Relaxed structures from a DFT study of W(CO)6 adsorbed on bare W(110)

They can include metastable forms and reference structures, such as a clean host or a free molecule. Learned potentials proposed many of the starting structures, and made any amorphous part.

A slab (C6O6W65), relaxed in r2SCAN+rVV10 with the first 32 atoms held:
77
Lattice="10.9511 0 0 -3.6504 10.3248 0 0 0 28" pbc="T T F"
W 0.913 1.291 5
W 3.65 1.291 5
W 6.388 1.291 5
W 9.126 1.291 5
W 0 3.872 5
W 2.738 3.872 5
W 5.476 3.872 5
W 8.213 3.872 5
W -0.913 6.453 5
W 1.825 6.453 5
W 4.563 6.453 5
W 7.301 6.453 5
W -1.825 9.034 5
W 0.913 9.034 5
W 3.65 9.034 5
W 6.388 9.034 5
W 0 0 7.235
W 2.738 0 7.235
W 5.476 0 7.235
W 8.213 0 7.235
W -0.913 2.581 7.235
W 1.825 2.581 7.235
W 4.563 2.581 7.235
W 7.301 2.581 7.235
W -1.825 5.162 7.235
W 0.913 5.162 7.235
W 3.65 5.162 7.235
W 6.388 5.162 7.235
W -2.738 7.744 7.235
W 0 7.744 7.235
W 2.738 7.744 7.235
W 5.476 7.744 7.235
W -0.036 3.835 9.442
W 7.276 6.414 9.426
W 0.913 1.277 9.516
W 3.664 1.31 9.457
W 6.395 1.303 9.477
W 9.151 1.26 9.492
W 8.207 3.831 9.464
W 2.712 3.891 9.492
W 5.444 3.882 9.479
W -0.916 6.459 9.472
W 1.818 6.471 9.484
W 4.537 6.462 9.496
W -1.806 9.034 9.489
W 6.421 9.016 9.498
W 0.93 9.06 9.469
W 3.671 9.058 9.454
W 5.498 0.022 11.615
W 1.848 2.619 11.62
W 4.534 2.619 11.626
W 7.276 2.575 11.602
W 0.847 5.096 11.639
W 9.047 5.132 11.629
W 6.325 5.171 11.613
W 5.52 7.749 11.629
W 4.613 10.316 11.619
W 2.817 0.024 11.705
W 8.176 7.625 11.659
W 0.065 7.825 11.74
W 2.752 7.828 11.671
W 0.052 0.011 11.769
W -0.865 2.534 11.79
W 3.64 5.202 11.768
C 1.446 6.529 12.979
C -1.615 8.613 12.984
C -1.037 4.316 13.336
O 2.765 6.611 13.384
O -1.954 9.881 13.417
O -0.958 3.153 13.839
W -0.647 6.423 13.949
C 8.547 6.329 14.962
C -0.049 7.956 15.145
C 0.369 5.243 15.21
O 7.568 6.255 15.547
O 0.31 8.814 15.805
O 0.95 4.55 15.908

A slab (C6O6W65), relaxed in r2SCAN+rVV10 with the first 32 atoms held:
77
Lattice="10.9511 0 0 -3.6504 10.3248 0 0 0 28" pbc="T T F"
W 0.913 1.291 5
W 3.65 1.291 5
W 6.388 1.291 5
W 9.126 1.291 5
W 0 3.872 5
W 2.738 3.872 5
W 5.476 3.872 5
W 8.213 3.872 5
W -0.913 6.453 5
W 1.825 6.453 5
W 4.563 6.453 5
W 7.301 6.453 5
W -1.825 9.034 5
W 0.913 9.034 5
W 3.65 9.034 5
W 6.388 9.034 5
W 0 0 7.235
W 2.738 0 7.235
W 5.476 0 7.235
W 8.213 0 7.235
W -0.913 2.581 7.235
W 1.825 2.581 7.235
W 4.563 2.581 7.235
W 7.301 2.581 7.235
W -1.825 5.162 7.235
W 0.913 5.162 7.235
W 3.65 5.162 7.235
W 6.388 5.162 7.235
W -2.738 7.744 7.235
W 0 7.744 7.235
W 2.738 7.744 7.235
W 5.476 7.744 7.235
W 0.941 1.327 9.427
W 0.935 9.081 9.441
W 3.687 1.31 9.465
W 6.426 1.278 9.492
W 9.154 1.265 9.498
W 8.197 3.844 9.453
W -0.017 3.893 9.496
W 2.717 3.898 9.479
W 5.467 3.861 9.476
W 4.549 6.433 9.457
W 7.283 6.428 9.469
W -0.932 6.454 9.483
W 1.799 6.47 9.492
W -1.832 9.036 9.473
W 3.664 9.038 9.515
W 6.395 9.016 9.489
W 2.74 0.084 11.63
W 7.326 2.537 11.619
W 10.049 2.537 11.629
W 1.796 2.638 11.613
W 4.561 2.607 11.602
W 6.375 5.133 11.615
W 3.605 5.177 11.626
W 2.71 7.709 11.619
W 0.042 7.827 11.638
W 0.099 0.074 11.661
W 9.051 5.12 11.67
W 5.48 7.66 11.705
W 8.159 7.655 11.74
W 0.872 5.159 11.768
W 1.886 10.296 11.789
W 4.571 10.271 11.769
C -1.109 6.782 12.977
C 6.855 8.977 12.985
C 0.151 9.864 13.336
O -0.746 5.512 13.382
O 5.547 8.872 13.419
O 1.273 10.178 13.838
W -1.703 8.788 13.949
C 1.455 0.147 14.971
C 8.013 7.7 15.144
C -0.243 8.215 15.198
O 1.201 1.094 15.559
O 7.332 7.066 15.803
O 0.609 7.89 15.884

A slab (C6O6W65), relaxed in r2SCAN+rVV10 with the first 32 atoms held:
77
Lattice="10.9511 0 0 -3.6504 10.3248 0 0 0 28" pbc="T T F"
W 0.913 1.291 5
W 3.65 1.291 5
W 6.388 1.291 5
W 9.126 1.291 5
W 0 3.872 5
W 2.738 3.872 5
W 5.476 3.872 5
W 8.213 3.872 5
W -0.913 6.453 5
W 1.825 6.453 5
W 4.563 6.453 5
W 7.301 6.453 5
W -1.825 9.034 5
W 0.913 9.034 5
W 3.65 9.034 5
W 6.388 9.034 5
W 0 0 7.235
W 2.738 0 7.235
W 5.476 0 7.235
W 8.213 0 7.235
W -0.913 2.581 7.235
W 1.825 2.581 7.235
W 4.563 2.581 7.235
W 7.301 2.581 7.235
W -1.825 5.162 7.235
W 0.913 5.162 7.235
W 3.65 5.162 7.235
W 6.388 5.162 7.235
W -2.738 7.744 7.235
W 0 7.744 7.235
W 2.738 7.744 7.235
W 5.476 7.744 7.235
W 0.892 1.272 9.442
W 6.399 9.06 9.442
W 3.64 1.286 9.485
W 6.374 1.306 9.49
W 9.107 1.304 9.479
W 2.712 3.848 9.452
W -0.002 3.858 9.475
W 5.477 3.871 9.495
W 8.194 3.88 9.49
W -0.892 6.428 9.476
W 1.83 6.45 9.539
W 4.577 6.486 9.451
W 7.301 6.464 9.485
W -1.806 9.021 9.472
W 0.943 9.023 9.476
W 3.661 9.04 9.476
W -0.001 0.001 11.587
W 1.772 2.539 11.634
W -0.913 2.593 11.623
W 3.711 5.117 11.588
W -1.821 5.173 11.62
W -2.716 7.753 11.604
W 5.498 7.808 11.634
W -0.913 10.301 11.604
W 1.816 10.314 11.621
W 4.551 10.322 11.623
W 4.554 2.529 11.741
W 7.239 2.624 11.658
W 6.432 5.188 11.739
W -0.036 7.769 11.702
W 0.911 5.11 11.819
W 2.789 7.762 11.819
C 2.579 4.008 13.038
C 4.359 6.574 13.042
O 5.703 6.589 13.349
C 1.067 6.955 13.332
O 2.997 2.735 13.355
O 0.1 7.659 13.8
W 2.667 5.847 14.123
C 4.118 4.883 15.24
C 1.274 4.996 15.374
C 2.882 7.453 15.39
O 4.911 4.363 15.87
O 0.505 4.498 16.052
O 3.008 8.352 16.078

A slab (C6O6W65), relaxed in r2SCAN+rVV10 with the first 32 atoms held:
77
Lattice="10.9511 0 0 -3.6504 10.3248 0 0 0 28" pbc="T T F"
W 0.913 1.291 5
W 3.65 1.291 5
W 6.388 1.291 5
W 9.126 1.291 5
W 0 3.872 5
W 2.738 3.872 5
W 5.476 3.872 5
W 8.213 3.872 5
W -0.913 6.453 5
W 1.825 6.453 5
W 4.563 6.453 5
W 7.301 6.453 5
W -1.825 9.034 5
W 0.913 9.034 5
W 3.65 9.034 5
W 6.388 9.034 5
W 0 0 7.235
W 2.738 0 7.235
W 5.476 0 7.235
W 8.213 0 7.235
W -0.913 2.581 7.235
W 1.825 2.581 7.235
W 4.563 2.581 7.235
W 7.301 2.581 7.235
W -1.825 5.162 7.235
W 0.913 5.162 7.235
W 3.65 5.162 7.235
W 6.388 5.162 7.235
W -2.738 7.744 7.235
W 0 7.744 7.235
W 2.738 7.744 7.235
W 5.476 7.744 7.235
W 0.899 1.246 9.429
W 4.581 6.478 9.449
W 3.652 1.29 9.497
W 6.372 1.307 9.502
W 9.127 1.274 9.492
W 0.016 3.866 9.49
W 2.751 3.886 9.474
W 5.486 3.889 9.469
W 8.216 3.873 9.471
W -0.893 6.434 9.482
W 1.842 6.446 9.508
W 7.313 6.448 9.473
W -1.849 9.021 9.464
W 0.887 9.033 9.457
W 6.37 9.024 9.463
W 3.616 9.058 9.499
W 1.75 2.52 11.626
W -0.917 2.62 11.593
W -1.779 5.155 11.637
W 6.399 5.163 11.625
W 0.032 7.737 11.62
W 8.221 7.708 11.603
W 2.728 7.806 11.618
W 5.474 7.758 11.609
W 7.276 2.615 11.697
W 4.579 2.685 11.725
W 3.713 5.2 11.67
W -0.914 10.252 11.666
W 4.645 10.311 11.662
W 5.439 0.064 11.799
W 0.94 5.187 11.761
W -3.625 10.293 11.753
C 2.92 3.597 12.979
C 6.712 0.786 13.089
C 1.445 0.756 13.264
O 2.505 4.861 13.365
O 7.723 1.331 13.602
O 0.319 0.376 13.774
W 3.302 1.573 13.878
C 4.912 2.43 14.831
C 0.104 10.157 14.843
C 2.126 2.262 15.369
O 5.759 2.908 15.431
O 0.339 9.192 15.41
O 1.413 2.659 16.166

A slab (C6O6W65), relaxed in rev-vdW-DF2 with the first 32 atoms held:
77
Lattice="10.9873 0 0 -3.6624 10.3589 0 0 0 28.0924" pbc="T T F"
W 0.916 1.295 5.016
W 3.662 1.295 5.016
W 6.409 1.295 5.016
W 9.156 1.295 5.016
W 0 3.885 5.016
W 2.747 3.885 5.016
W 5.494 3.885 5.016
W 8.24 3.885 5.016
W -0.916 6.474 5.016
W 1.831 6.474 5.016
W 4.578 6.474 5.016
W 7.325 6.474 5.016
W -1.831 9.064 5.016
W 0.916 9.064 5.016
W 3.662 9.064 5.016
W 6.409 9.064 5.016
W 0 0 7.259
W 2.747 0 7.259
W 5.494 0 7.259
W 8.24 0 7.259
W -0.916 2.59 7.259
W 1.831 2.59 7.259
W 4.578 2.59 7.259
W 7.325 2.59 7.259
W -1.831 5.179 7.259
W 0.916 5.179 7.259
W 3.662 5.179 7.259
W 6.409 5.179 7.259
W -2.747 7.77 7.259
W 0 7.77 7.259
W 2.747 7.77 7.259
W 5.494 7.77 7.259
W 0.944 1.333 9.453
W 3.698 1.316 9.489
W 6.449 1.281 9.521
W 9.184 1.268 9.527
W -0.019 3.907 9.526
W 2.725 3.912 9.508
W 5.484 3.873 9.503
W 8.222 3.855 9.48
W 7.307 6.447 9.492
W -0.935 6.475 9.514
W 1.803 6.493 9.523
W 4.565 6.453 9.484
W 6.417 9.043 9.518
W -1.838 9.063 9.503
W 0.941 9.113 9.471
W 3.677 9.067 9.544
W 1.803 2.648 11.649
W 4.576 2.616 11.634
W 6.395 5.147 11.649
W 0.1 0.076 11.688
W 2.743 0.093 11.657
W 7.349 2.546 11.654
W 10.079 2.544 11.662
W 9.075 5.127 11.704
W 3.617 5.195 11.661
W 2.724 7.736 11.657
W 5.497 7.683 11.737
W 0.051 7.865 11.681
W 0.878 5.174 11.799
W 8.188 7.67 11.769
W 1.903 10.326 11.822
W 4.582 10.307 11.802
C -1.129 6.812 13.007
C 6.926 8.986 13.023
O -0.742 5.534 13.407
O 5.59 8.911 13.44
C 0.141 9.879 13.362
O 1.265 10.231 13.866
W -1.713 8.812 13.992
C 1.479 0.15 15.014
C 8.037 7.742 15.211
C -0.254 8.238 15.252
O 1.242 1.105 15.614
O 7.353 7.119 15.892
O 0.593 7.909 15.958

A slab (C6O6W65), relaxed in vdW-DF2 with the first 32 atoms held:
77
Lattice="11.2424 0 0 -3.7475 10.5994 0 0 0 28.7448" pbc="T T F"
W 0.937 1.325 5.133
W 3.747 1.325 5.133
W 6.558 1.325 5.133
W 9.369 1.325 5.133
W 0 3.975 5.133
W 2.811 3.975 5.133
W 5.622 3.975 5.133
W 8.431 3.975 5.133
W -0.937 6.625 5.133
W 1.873 6.625 5.133
W 4.684 6.625 5.133
W 7.495 6.625 5.133
W -1.874 9.274 5.133
W 0.937 9.274 5.133
W 3.747 9.274 5.133
W 6.558 9.274 5.133
W 0 0 7.428
W 2.811 0 7.428
W 5.622 0 7.428
W 8.431 0 7.428
W -0.937 2.65 7.428
W 1.873 2.65 7.428
W 4.684 2.65 7.428
W 7.495 2.65 7.428
W -1.874 5.299 7.428
W 0.937 5.299 7.428
W 3.747 5.299 7.428
W 6.558 5.299 7.428
W -2.811 7.95 7.428
W 0 7.95 7.428
W 2.811 7.95 7.428
W 5.622 7.95 7.428
W 3.782 1.344 9.719
W 6.599 1.31 9.749
W 0.969 1.364 9.673
W 8.413 3.949 9.705
W 2.788 4.003 9.731
W 5.61 3.963 9.728
W -0.959 6.626 9.739
W 1.847 6.643 9.743
W 4.672 6.602 9.707
W 7.477 6.598 9.72
W -1.885 9.273 9.725
W 0.963 9.327 9.692
W 6.567 9.252 9.745
W 9.399 1.299 9.752
W -0.019 3.997 9.751
W 3.762 9.278 9.769
W 2.8 0.076 11.944
W 7.523 2.61 11.928
W 10.315 2.601 11.934
W 1.847 2.707 11.923
W 4.686 2.686 11.905
W 3.698 5.317 11.934
W 6.547 5.271 11.924
W 2.777 7.917 11.93
W 0.052 8.027 11.939
W 0.104 0.085 11.971
W 9.275 5.255 11.989
W 5.625 7.847 12.014
W 0.922 5.273 12.068
W 8.385 7.861 12.07
W 1.961 10.563 12.088
W 4.657 10.563 12.076
C -1.13 6.999 13.315
C 7.097 9.207 13.316
O -0.775 5.696 13.714
O 5.756 9.106 13.739
C 0.08 10.239 13.746
O 1.21 10.552 14.219
W -1.755 9.008 14.393
C 1.441 0.091 15.471
C 8.275 7.859 15.628
C -0.236 8.446 15.646
O 1.151 1.03 16.076
O 7.612 7.199 16.298
O 0.632 8.126 16.334

A slab (C6O6W65), relaxed in rev-vdW-DF2 with the first 32 atoms held:
77
Lattice="10.9873 0 0 -3.6624 10.3589 0 0 0 28.0924" pbc="T T F"
W 0.916 1.295 5.016
W 3.662 1.295 5.016
W 6.409 1.295 5.016
W 9.156 1.295 5.016
W 0 3.885 5.016
W 2.747 3.885 5.016
W 5.494 3.885 5.016
W 8.24 3.885 5.016
W -0.916 6.474 5.016
W 1.831 6.474 5.016
W 4.578 6.474 5.016
W 7.325 6.474 5.016
W -1.831 9.064 5.016
W 0.916 9.064 5.016
W 3.662 9.064 5.016
W 6.409 9.064 5.016
W 0 0 7.259
W 2.747 0 7.259
W 5.494 0 7.259
W 8.24 0 7.259
W -0.916 2.59 7.259
W 1.831 2.59 7.259
W 4.578 2.59 7.259
W 7.325 2.59 7.259
W -1.831 5.179 7.259
W 0.916 5.179 7.259
W 3.662 5.179 7.259
W 6.409 5.179 7.259
W -2.747 7.77 7.259
W 0 7.77 7.259
W 2.747 7.77 7.259
W 5.494 7.77 7.259
W 0.9 1.249 9.457
W 3.662 1.296 9.532
W 6.39 1.313 9.528
W 9.156 1.28 9.519
W 0.019 3.878 9.523
W 2.762 3.899 9.502
W 5.505 3.903 9.494
W 8.241 3.887 9.498
W -0.894 6.454 9.511
W 1.85 6.466 9.538
W 4.598 6.502 9.476
W 7.338 6.47 9.501
W -1.855 9.05 9.491
W 0.889 9.064 9.484
W 3.627 9.09 9.527
W 6.389 9.054 9.491
W -0.932 2.634 11.629
W 8.249 7.736 11.638
W 2.738 7.832 11.649
W 5.492 7.782 11.643
W 1.74 2.517 11.675
W 7.297 2.627 11.73
W -1.784 5.175 11.672
W 3.729 5.222 11.702
W 6.42 5.185 11.659
W 0.031 7.761 11.658
W -0.9 10.272 11.694
W 4.66 10.342 11.691
W 5.463 0.065 11.829
W 4.596 2.7 11.754
W 0.938 5.206 11.793
W -3.64 10.329 11.778
C 2.948 3.602 13.012
C 6.738 0.805 13.124
C 1.439 0.807 13.258
O 2.513 4.872 13.395
O 7.74 1.36 13.663
O 0.335 0.352 13.799
W 3.319 1.581 13.913
C 4.933 2.408 14.891
C 0.051 10.175 14.871
C 2.149 2.276 15.413
O 0.254 9.198 15.448
O 5.781 2.881 15.51
O 1.444 2.68 16.226

A slab (C6O6W65), relaxed in vdW-DF2 with the first 32 atoms held:
77
Lattice="11.2424 0 0 -3.7475 10.5994 0 0 0 28.7448" pbc="T T F"
W 0.937 1.325 5.133
W 3.747 1.325 5.133
W 6.558 1.325 5.133
W 9.369 1.325 5.133
W 0 3.975 5.133
W 2.811 3.975 5.133
W 5.622 3.975 5.133
W 8.431 3.975 5.133
W -0.937 6.625 5.133
W 1.873 6.625 5.133
W 4.684 6.625 5.133
W 7.495 6.625 5.133
W -1.874 9.274 5.133
W 0.937 9.274 5.133
W 3.747 9.274 5.133
W 6.558 9.274 5.133
W 0 0 7.428
W 2.811 0 7.428
W 5.622 0 7.428
W 8.431 0 7.428
W -0.937 2.65 7.428
W 1.873 2.65 7.428
W 4.684 2.65 7.428
W 7.495 2.65 7.428
W -1.874 5.299 7.428
W 0.937 5.299 7.428
W 3.747 5.299 7.428
W 6.558 5.299 7.428
W -2.811 7.95 7.428
W 0 7.95 7.428
W 2.811 7.95 7.428
W 5.622 7.95 7.428
W 0.92 1.28 9.691
W 9.376 1.302 9.742
W 6.536 1.35 9.734
W 0.014 3.968 9.749
W 2.823 3.986 9.732
W 5.622 4.002 9.711
W 8.44 3.973 9.725
W -0.91 6.606 9.732
W 4.704 6.648 9.696
W 7.513 6.619 9.728
W -1.9 9.264 9.716
W 0.916 9.285 9.725
W 3.714 9.303 9.748
W 6.541 9.264 9.71
W 3.756 1.327 9.76
W 1.897 6.614 9.761
W 8.441 0.029 11.941
W 7.476 2.69 11.928
W 10.265 2.685 11.932
W 6.565 5.323 11.926
W 0.01 7.927 11.928
W 8.439 7.912 11.905
W 2.808 7.991 11.923
W 5.614 7.961 11.899
W 1.764 2.571 11.954
W 4.745 2.71 12.032
W -1.82 5.289 11.962
W 3.832 5.331 11.98
W -0.912 10.519 11.968
W 0.938 5.317 12.059
W 7.479 10.567 12.06
W 5.611 0.035 12.154
C 3.067 3.619 13.292
C 1.52 0.733 13.624
O 2.595 4.9 13.676
C 2.813 10.092 13.898
O 0.411 0.294 14.141
W 3.411 1.58 14.264
O 3.27 9.836 14.951
C 5.171 2.281 15.191
C -0.052 10.409 15.34
C 2.252 2.382 15.789
O 6.105 2.633 15.769
O 0.068 9.44 15.953
O 1.568 2.841 16.592
